Relaxed structures from a DFT study of these cases:
- the reaction Mo(PhEt)2 → C16H19Mo* + H* (by C-H scission; Mo(PhEt)2 = bis(ethylbenzene)molybdenum) on bare W(110)
- bis(ethylbenzene)molybdenum adsorbed on bare W(110)

They can include metastable forms and reference structures, such as a clean host or a free molecule. Learned potentials proposed many of the starting structures, and made any amorphous part.

A slab (C16H20MoW64), relaxed in r2SCAN+rVV10 with the first 32 atoms held:
101
Lattice="10.9511 0 0 -3.6504 10.3248 0 0 0 30" pbc="T T F"
W 0.913 1.291 6
W 3.65 1.291 6
W 6.388 1.291 6
W 9.126 1.291 6
W 0 3.872 6
W 2.738 3.872 6
W 5.476 3.872 6
W 8.213 3.872 6
W -0.913 6.453 6
W 1.825 6.453 6
W 4.563 6.453 6
W 7.301 6.453 6
W -1.825 9.034 6
W 0.913 9.034 6
W 3.65 9.034 6
W 6.388 9.034 6
W 0 0 8.235
W 2.738 0 8.235
W 5.476 0 8.235
W 8.213 0 8.235
W -0.913 2.581 8.235
W 1.825 2.581 8.235
W 4.563 2.581 8.235
W 7.301 2.581 8.235
W -1.825 5.162 8.235
W 0.913 5.162 8.235
W 3.65 5.162 8.235
W 6.388 5.162 8.235
W -2.738 7.744 8.235
W 0 7.744 8.235
W 2.738 7.744 8.235
W 5.476 7.744 8.235
W 0.909 1.281 10.465
W 3.641 1.298 10.487
W 6.376 1.296 10.481
W 9.126 1.29 10.471
W 0.01 3.865 10.479
W 2.746 3.865 10.486
W 5.471 3.88 10.486
W 8.217 3.872 10.467
W 1.834 6.447 10.475
W 7.306 6.45 10.484
W -0.911 6.452 10.474
W 4.57 6.458 10.464
W -1.823 9.031 10.48
W 0.912 9.035 10.468
W 3.651 9.035 10.472
W 6.386 9.034 10.485
W 7.33 2.579 12.628
W 10.032 2.572 12.624
W -1.817 5.153 12.648
W 0.868 5.189 12.641
W 6.41 5.167 12.631
W -2.737 7.738 12.647
W 0.007 7.733 12.639
W 2.734 7.76 12.618
W 5.477 7.751 12.628
W -0.908 10.319 12.631
W 1.84 10.306 12.629
W 4.569 10.323 12.649
W 7.298 10.321 12.627
W 1.813 2.592 12.722
W 3.658 5.149 12.701
W 4.629 2.555 12.754
C 2.089 4.307 14.52
H 2.737 0.015 14.802
C 4.574 4.144 14.777
H 1.196 4.92 14.806
C 3.371 4.987 14.901
C 1.96 2.875 14.986
C 4.446 2.692 15.08
H 5.525 4.591 15.073
H 3.426 6.049 15.12
C 3.142 2.093 15.322
H 0.996 2.537 15.352
H 5.324 2.191 15.465
C 2.991 0.651 15.696
H 1.403 10.31 15.677
H 2.092 0.55 16.312
C 4.196 0.012 16.358
H 0.321 9.304 16.626
Mo 3.163 3.783 16.731
H 4.486 0.558 17.259
H -0.271 3.381 17.575
H 0.361 1.8 18.007
H 1.038 5.476 18.027
C 1.893 4.838 18.22
H 3.324 6.463 18.218
C 0.31 2.844 18.332
C 1.696 3.418 18.384
C 3.189 5.398 18.368
C 4.319 4.577 18.514
C 4.135 3.155 18.613
H 5.31 5.007 18.558
H 4.995 2.508 18.736
C 2.82 2.616 18.672
H 2.686 1.544 18.772
H 9.54 2.523 19.618
C -0.401 2.931 19.683
H -0.473 3.968 20.017
H 0.145 2.373 20.446

A slab (C16H20MoW64), relaxed in r2SCAN+rVV10 with the first 32 atoms held:
101
Lattice="10.9511 0 0 -3.6504 10.3248 0 0 0 30" pbc="T T F"
W 0.913 1.291 6
W 3.65 1.291 6
W 6.388 1.291 6
W 9.126 1.291 6
W 0 3.872 6
W 2.738 3.872 6
W 5.476 3.872 6
W 8.213 3.872 6
W -0.913 6.453 6
W 1.825 6.453 6
W 4.563 6.453 6
W 7.301 6.453 6
W -1.825 9.034 6
W 0.913 9.034 6
W 3.65 9.034 6
W 6.388 9.034 6
W 0 0 8.235
W 2.738 0 8.235
W 5.476 0 8.235
W 8.213 0 8.235
W -0.913 2.581 8.235
W 1.825 2.581 8.235
W 4.563 2.581 8.235
W 7.301 2.581 8.235
W -1.825 5.162 8.235
W 0.913 5.162 8.235
W 3.65 5.162 8.235
W 6.388 5.162 8.235
W -2.738 7.744 8.235
W 0 7.744 8.235
W 2.738 7.744 8.235
W 5.476 7.744 8.235
W 2.727 3.839 10.438
W 0.003 3.895 10.438
W 0.908 1.292 10.489
W 3.659 1.274 10.469
W 6.398 1.282 10.482
W 9.132 1.291 10.493
W 5.474 3.866 10.47
W 8.204 3.879 10.473
W 1.835 6.444 10.486
W 4.559 6.435 10.46
W -0.913 6.467 10.463
W 7.309 6.458 10.46
W -1.844 9.05 10.502
W 0.933 9.021 10.498
W 3.658 9.01 10.509
W 6.377 9.07 10.498
W 4.595 2.548 12.629
W -0.845 2.643 12.608
W 1.86 2.566 12.589
W 3.59 5.088 12.627
W -1.835 5.201 12.618
W 0.882 5.174 12.604
W 0.031 7.731 12.644
W 5.526 7.692 12.634
W -2.703 7.754 12.637
W 1.784 10.309 12.649
W 2.718 0.008 12.658
W 7.28 2.602 12.652
W 6.424 5.163 12.701
W 8.137 0.003 12.753
W 2.787 7.704 12.803
W 10.927 0.007 12.853
C 8.438 1.555 14.392
C 9.944 1.539 14.477
H 5.834 5.158 14.511
C 3.891 6.172 14.479
H 3.507 5.037 14.59
C 5.399 6.279 14.578
H -0.545 2.544 14.715
H 7.99 2.546 14.688
Mo 4.879 8.598 14.979
C 7.763 0.477 15.204
C 10.602 0.454 15.188
H 8.024 6.712 15.227
H 2.081 7.161 15.24
H 6.7 0.656 15.348
C 3.167 7.098 15.35
H 0.708 0.587 15.404
C 5.986 6.816 15.835
H 7.369 4.434 16.058
C 7.435 6.602 16.148
C 6.19 10.102 16.21
C 8.46 0.017 16.372
C 3.731 7.457 16.607
C 7.704 5.218 16.742
C 5.1 7.249 16.849
H 7.775 7.379 16.839
H 8.773 5.073 16.913
H 6.741 9.658 17.035
H 3.111 7.929 17.357
H 3.074 10.111 17.597
C 7.782 0.039 17.71
H 7.44 2.183 17.68
H 7.179 5.087 17.692
H 5.524 7.576 17.793
C 7.905 1.436 18.326
H 4.58 9.625 18.383
H 8.953 1.712 18.456
H 7.415 1.477 19.3

A slab (C16H20MoW64), relaxed in r2SCAN+rVV10 with the first 32 atoms held:
101
Lattice="10.9511 0 0 -3.6504 10.3248 0 0 0 30" pbc="T T F"
W 0.913 1.291 6
W 3.65 1.291 6
W 6.388 1.291 6
W 9.126 1.291 6
W 0 3.872 6
W 2.738 3.872 6
W 5.476 3.872 6
W 8.213 3.872 6
W -0.913 6.453 6
W 1.825 6.453 6
W 4.563 6.453 6
W 7.301 6.453 6
W -1.825 9.034 6
W 0.913 9.034 6
W 3.65 9.034 6
W 6.388 9.034 6
W 0 0 8.235
W 2.738 0 8.235
W 5.476 0 8.235
W 8.213 0 8.235
W -0.913 2.581 8.235
W 1.825 2.581 8.235
W 4.563 2.581 8.235
W 7.301 2.581 8.235
W -1.825 5.162 8.235
W 0.913 5.162 8.235
W 3.65 5.162 8.235
W 6.388 5.162 8.235
W -2.738 7.744 8.235
W 0 7.744 8.235
W 2.738 7.744 8.235
W 5.476 7.744 8.235
W 0.899 1.273 10.457
W 3.643 1.297 10.48
W 6.377 1.301 10.488
W 9.118 1.295 10.481
W 0.009 3.866 10.493
W 2.732 3.876 10.48
W 5.474 3.874 10.486
W 8.213 3.872 10.476
W -0.897 6.438 10.488
W 1.827 6.452 10.473
W 4.582 6.472 10.451
W 7.308 6.45 10.48
W -1.823 9.024 10.471
W 0.911 9.035 10.466
W 3.648 9.045 10.476
W 6.388 9.034 10.486
W 10.009 2.572 12.628
W 3.673 5.232 12.606
W 6.401 5.155 12.645
W 0.02 7.737 12.638
W 5.484 7.746 12.638
W 8.215 7.732 12.647
W 2.738 7.797 12.613
W -0.913 10.285 12.619
W 7.284 10.308 12.618
W 5.458 0.018 12.656
W 8.207 0 12.656
W 1.819 2.506 12.669
W 4.56 2.558 12.699
W 7.289 2.581 12.662
W 0.923 5.18 12.746
W 9.121 5.154 12.651
C 2.979 3.171 14.517
C 2.552 4.62 14.49
H 3.41 5.337 14.695
H 4.074 2.979 14.752
C 2.006 2.245 15.128
C 1.272 5.018 15.133
H 2.323 1.224 15.303
H 1.134 6.073 15.349
H -1.499 4.908 15.46
C 0.786 2.699 15.738
C 0.408 4.058 15.769
H 5.957 4.909 16.092
H 4.983 6.365 16.118
H 0.143 1.945 16.174
C -0.907 4.536 16.316
H 8.939 2.674 16.388
Mo 2.489 3.87 16.701
C 5.444 5.608 16.764
H -0.73 5.413 16.947
C 9.228 3.49 17.055
H 7.24 6.772 17.085
H 5.31 2.925 17.308
H 8.311 3.935 17.441
C 4.379 4.873 17.526
C 4.47 3.466 17.733
C 6.461 6.289 17.68
H 3.132 6.62 17.841
H 9.781 3.068 17.899
C 3.233 5.554 18.017
H 5.981 7.052 18.296
C 3.462 2.756 18.437
H 6.933 5.568 18.351
H 3.554 1.688 18.586
C 2.207 4.85 18.705
C 2.328 3.45 18.921
H 1.327 5.378 19.049
H 1.535 2.908 19.42

A slab (C16H20MoW64), relaxed in r2SCAN+rVV10 with the first 32 atoms held:
101
Lattice="10.9511 0 0 -3.6504 10.3248 0 0 0 30" pbc="T T F"
W 0.913 1.291 6
W 3.65 1.291 6
W 6.388 1.291 6
W 9.126 1.291 6
W 0 3.872 6
W 2.738 3.872 6
W 5.476 3.872 6
W 8.213 3.872 6
W -0.913 6.453 6
W 1.825 6.453 6
W 4.563 6.453 6
W 7.301 6.453 6
W -1.825 9.034 6
W 0.913 9.034 6
W 3.65 9.034 6
W 6.388 9.034 6
W 0 0 8.235
W 2.738 0 8.235
W 5.476 0 8.235
W 8.213 0 8.235
W -0.913 2.581 8.235
W 1.825 2.581 8.235
W 4.563 2.581 8.235
W 7.301 2.581 8.235
W -1.825 5.162 8.235
W 0.913 5.162 8.235
W 3.65 5.162 8.235
W 6.388 5.162 8.235
W -2.738 7.744 8.235
W 0 7.744 8.235
W 2.738 7.744 8.235
W 5.476 7.744 8.235
W -0.912 6.43 10.448
W 4.576 6.479 10.431
W 0.935 1.273 10.498
W 3.648 1.297 10.544
W 6.374 1.319 10.486
W 9.124 1.289 10.478
W 0.02 3.849 10.491
W 2.748 3.862 10.491
W 5.465 3.878 10.478
W 8.213 3.869 10.473
W 7.298 6.448 10.468
W 1.814 6.456 10.47
W -1.818 9.013 10.464
W 6.393 9.036 10.47
W 0.9 9.051 10.481
W 3.643 9.052 10.47
W 8.209 0.003 12.627
W 7.289 2.601 12.631
W 10.032 2.561 12.644
W 9.129 5.149 12.614
W 0.863 5.154 12.644
W 3.706 5.211 12.593
W 6.418 5.163 12.622
W 2.79 7.726 12.57
W 8.198 7.73 12.62
W 5.484 7.767 12.619
W 7.297 10.299 12.613
W 5.464 0.028 12.742
W -0.006 7.729 12.686
W -0.969 10.245 12.734
W 1.817 2.547 12.812
W 4.575 2.615 12.833
H 2.402 9.213 14.198
C 1.822 3.994 14.518
C 3.317 4.109 14.461
H 0.411 7.557 14.5
H 3.616 5.216 14.605
H -0.824 3.223 14.709
H 1.281 4.975 14.697
C 0.181 8.81 14.658
H -2.595 8.341 14.825
C 1.438 9.57 14.83
Mo 3.739 0.938 15.056
C 1.261 2.857 15.213
C 4.133 3.278 15.365
C -0.209 2.762 15.522
H -0.506 1.715 15.616
H 5.135 3.64 15.567
C -0.784 9.088 15.717
H -1.328 6.378 15.755
C -2.108 8.392 15.816
C 1.867 10.231 16.026
H 6.527 0.296 16.092
C 2.104 2.178 16.163
C 3.437 2.603 16.411
H 8.005 6.497 16.437
C -1.971 6.987 16.394
H -2.794 8.995 16.42
H -0.283 4.584 16.705
C -0.598 3.542 16.782
H 1.596 1.604 16.93
H 9.27 3.526 16.919
C -0.355 9.786 16.871
C 0.938 10.309 17.066
H 3.903 2.449 17.373
H -1.542 7.013 17.4
H -1.096 9.957 17.646
H -0.13 3.112 17.67
H 4.822 0.509 17.983

A slab (C16H20MoW64), relaxed in r2SCAN+rVV10 with the first 32 atoms held:
101
Lattice="10.9511 0 0 -3.6504 10.3248 0 0 0 30" pbc="T T F"
W 0.913 1.291 6
W 3.65 1.291 6
W 6.388 1.291 6
W 9.126 1.291 6
W 0 3.872 6
W 2.738 3.872 6
W 5.476 3.872 6
W 8.213 3.872 6
W -0.913 6.453 6
W 1.825 6.453 6
W 4.563 6.453 6
W 7.301 6.453 6
W -1.825 9.034 6
W 0.913 9.034 6
W 3.65 9.034 6
W 6.388 9.034 6
W 0 0 8.235
W 2.738 0 8.235
W 5.476 0 8.235
W 8.213 0 8.235
W -0.913 2.581 8.235
W 1.825 2.581 8.235
W 4.563 2.581 8.235
W 7.301 2.581 8.235
W -1.825 5.162 8.235
W 0.913 5.162 8.235
W 3.65 5.162 8.235
W 6.388 5.162 8.235
W -2.738 7.744 8.235
W 0 7.744 8.235
W 2.738 7.744 8.235
W 5.476 7.744 8.235
W 0.906 1.285 10.465
W 3.64 1.296 10.476
W 6.386 1.291 10.473
W 9.121 1.294 10.484
W 0.005 3.864 10.486
W 2.73 3.878 10.488
W 5.465 3.878 10.478
W 8.21 3.872 10.466
W -0.9 6.447 10.481
W 1.835 6.445 10.488
W 4.566 6.463 10.466
W 7.301 6.454 10.471
W -1.826 9.034 10.473
W 0.912 9.034 10.466
W 3.648 9.037 10.479
W 6.39 9.035 10.486
W 5.468 0.009 12.638
W 8.211 0.005 12.646
W 4.608 2.552 12.639
W 7.292 2.59 12.647
W 10.014 2.574 12.627
W 6.397 5.17 12.622
W 9.1 5.162 12.627
W 2.727 7.748 12.629
W 5.477 7.748 12.628
W 8.207 7.744 12.648
W -0.016 7.761 12.628
W -0.91 10.307 12.618
W 7.299 10.32 12.631
W 1.817 2.6 12.706
W 3.672 5.155 12.727
W 0.853 5.188 12.754
C 3.408 3.426 14.521
H 4.285 2.784 14.796
C 0.934 3.662 14.812
H 2.322 7.762 14.791
C 2.11 2.782 14.91
C 3.588 4.845 14.998
H 2.024 1.72 15.117
H -0.03 3.245 15.101
C 1.113 5.111 15.092
H 4.569 5.142 15.349
C 2.439 5.669 15.332
H 0.256 5.656 15.471
H 4.727 7.354 15.514
C 2.577 7.117 15.682
C 3.922 7.554 16.228
H 1.767 7.382 16.371
H 3.92 8.629 16.41
Mo 2.332 3.972 16.74
H 4.153 7.037 17.161
H 5.767 3.923 17.81
H 1.776 1.304 18.124
H 4.179 2.006 18.077
C 2.036 2.338 18.321
C 3.402 2.739 18.255
H 5.329 5.547 18.316
H -0.024 2.984 18.437
C 1.014 3.288 18.461
C 3.764 4.108 18.499
C 5.214 4.489 18.567
C 1.365 4.673 18.593
C 2.736 5.044 18.729
H 0.588 5.42 18.691
H 2.994 6.088 18.869
C 5.807 4.219 19.951
H 6.863 4.489 19.982
H 5.718 3.162 20.211
H 5.283 4.795 20.715

A slab (C16H20MoW64), relaxed in r2SCAN+rVV10 with the first 32 atoms held:
101
Lattice="10.9511 0 0 -3.6504 10.3248 0 0 0 30" pbc="T T F"
W 0.913 1.291 6
W 3.65 1.291 6
W 6.388 1.291 6
W 9.126 1.291 6
W 0 3.872 6
W 2.738 3.872 6
W 5.476 3.872 6
W 8.213 3.872 6
W -0.913 6.453 6
W 1.825 6.453 6
W 4.563 6.453 6
W 7.301 6.453 6
W -1.825 9.034 6
W 0.913 9.034 6
W 3.65 9.034 6
W 6.388 9.034 6
W 0 0 8.235
W 2.738 0 8.235
W 5.476 0 8.235
W 8.213 0 8.235
W -0.913 2.581 8.235
W 1.825 2.581 8.235
W 4.563 2.581 8.235
W 7.301 2.581 8.235
W -1.825 5.162 8.235
W 0.913 5.162 8.235
W 3.65 5.162 8.235
W 6.388 5.162 8.235
W -2.738 7.744 8.235
W 0 7.744 8.235
W 2.738 7.744 8.235
W 5.476 7.744 8.235
W 0.897 1.294 10.468
W 3.636 1.291 10.466
W 6.369 1.29 10.502
W 9.111 1.302 10.489
W 0.019 3.867 10.466
W 2.753 3.861 10.491
W 5.492 3.873 10.499
W 8.226 3.871 10.465
W 7.299 6.45 10.476
W -0.909 6.456 10.479
W 1.83 6.452 10.479
W 4.572 6.46 10.462
W -1.828 9.028 10.478
W 0.915 9.038 10.476
W 3.642 9.027 10.46
W 6.386 9.035 10.478
W -1.806 5.193 12.602
W 0.906 5.172 12.648
W -2.732 7.729 12.644
W 5.49 7.722 12.647
W -0.001 7.756 12.641
W 2.724 7.763 12.647
W -3.646 10.313 12.64
W -0.923 10.3 12.612
W 5.445 -0.001 12.659
W -0.916 2.592 12.687
W 1.825 2.577 12.689
W 7.336 2.616 12.745
W 3.664 5.194 12.668
W 6.431 5.166 12.656
W 4.551 10.286 12.664
W 4.525 2.546 12.752
H 2.356 6.089 13.735
H 5.862 9.403 13.734
C 7.735 1.129 14.45
C 4.114 4.002 14.458
H 9.746 2.015 14.606
C 8.62 2.323 14.554
C 3.202 2.829 14.585
H 2.078 3.172 14.599
H 2.897 0.049 14.897
Mo 5.901 2.565 15.27
H 5.294 5.495 15.55
C 7.064 0.628 15.616
C 8.173 3.233 15.623
H 8.515 4.264 15.632
C 4.806 4.528 15.6
H 2.949 9.971 15.597
C 3.576 1.927 15.698
H 0.889 1.313 15.798
C 2.933 0.586 15.867
C 1.516 0.68 16.43
H -2.595 10.015 16.468
H -0.096 10.271 16.501
C 7.103 1.356 16.831
C 4.197 2.503 16.821
C 7.63 2.68 16.793
C 4.768 3.804 16.811
H 1.527 1.102 17.438
H 4.313 1.899 17.715
H 7.511 3.297 17.679
H 5.219 4.203 17.711
H 5.872 0.017 17.944
C 6.688 0.723 18.126
H 4.594 9.537 18.101
H 6.312 1.487 18.814
C 4.218 10.315 18.768
H 8.689 0.681 18.97
H 3.923 9.848 19.71

A slab (C16H20MoW64), relaxed in r2SCAN+rVV10 with the first 32 atoms held:
101
Lattice="10.9511 0 0 -3.6504 10.3248 0 0 0 30" pbc="T T F"
W 0.913 1.291 6
W 3.65 1.291 6
W 6.388 1.291 6
W 9.126 1.291 6
W 0 3.872 6
W 2.738 3.872 6
W 5.476 3.872 6
W 8.213 3.872 6
W -0.913 6.453 6
W 1.825 6.453 6
W 4.563 6.453 6
W 7.301 6.453 6
W -1.825 9.034 6
W 0.913 9.034 6
W 3.65 9.034 6
W 6.388 9.034 6
W 0 0 8.235
W 2.738 0 8.235
W 5.476 0 8.235
W 8.213 0 8.235
W -0.913 2.581 8.235
W 1.825 2.581 8.235
W 4.563 2.581 8.235
W 7.301 2.581 8.235
W -1.825 5.162 8.235
W 0.913 5.162 8.235
W 3.65 5.162 8.235
W 6.388 5.162 8.235
W -2.738 7.744 8.235
W 0 7.744 8.235
W 2.738 7.744 8.235
W 5.476 7.744 8.235
W 5.485 3.892 10.448
W 0.916 1.259 10.454
W 3.644 1.299 10.503
W 6.384 1.313 10.457
W 9.123 1.295 10.469
W 0.013 3.868 10.479
W 2.76 3.881 10.469
W 8.213 3.874 10.468
W -0.913 6.44 10.461
W 1.82 6.464 10.494
W 4.549 6.469 10.486
W 7.302 6.457 10.482
W -1.82 9.018 10.476
W 0.904 9.039 10.502
W 3.641 9.039 10.487
W 6.381 9.027 10.483
W 8.239 0.022 12.631
W 7.296 2.591 12.617
W 9.984 2.589 12.649
W 3.654 5.148 12.633
W -1.816 5.158 12.627
W 0.877 5.156 12.643
W 6.398 5.176 12.615
W -2.739 7.747 12.644
W 5.461 7.753 12.633
W 7.291 10.293 12.599
W 5.553 0.045 12.671
W 1.689 2.571 12.657
W 4.595 2.603 12.707
W -0.043 7.719 12.692
W 2.697 7.767 12.738
W 2.812 0.004 12.835
C 3.474 3.487 14.642
C 2.002 3.636 14.635
C 1.753 1.172 14.652
C 4.063 2.156 14.831
C 1.14 2.492 14.809
H 3.239 7.234 14.834
Mo 0.741 9.189 14.759
H 1.079 0.379 15.001
C 3.191 0.942 14.954
H 1.605 4.58 15.014
H 4.021 4.31 15.113
H 10.082 1.87 15.286
H 4.978 2.124 15.415
H -0.582 3.603 15.416
H 0.991 6.221 15.39
C 2.47 7.82 15.384
C -0.132 2.622 15.607
H 3.747 9.564 15.631
C 1.249 7.193 15.781
H 3.251 0.453 15.941
C 2.811 9.099 15.91
H -2.311 8.422 15.981
H -1.079 6.293 16.352
C 0.346 7.822 16.67
C 1.901 9.74 16.763
C -0.94 7.133 17.04
C -2.179 8.021 16.99
H 5.765 0.414 17.122
C 0.14 2.454 17.104
H 7.88 7.445 17.239
C 0.69 9.1 17.152
H 0.558 1.466 17.314
H 0.855 3.204 17.452
H -0.78 2.563 17.681
H -2.118 8.856 17.691
H 0.001 9.63 17.798
H -0.828 6.707 18.045
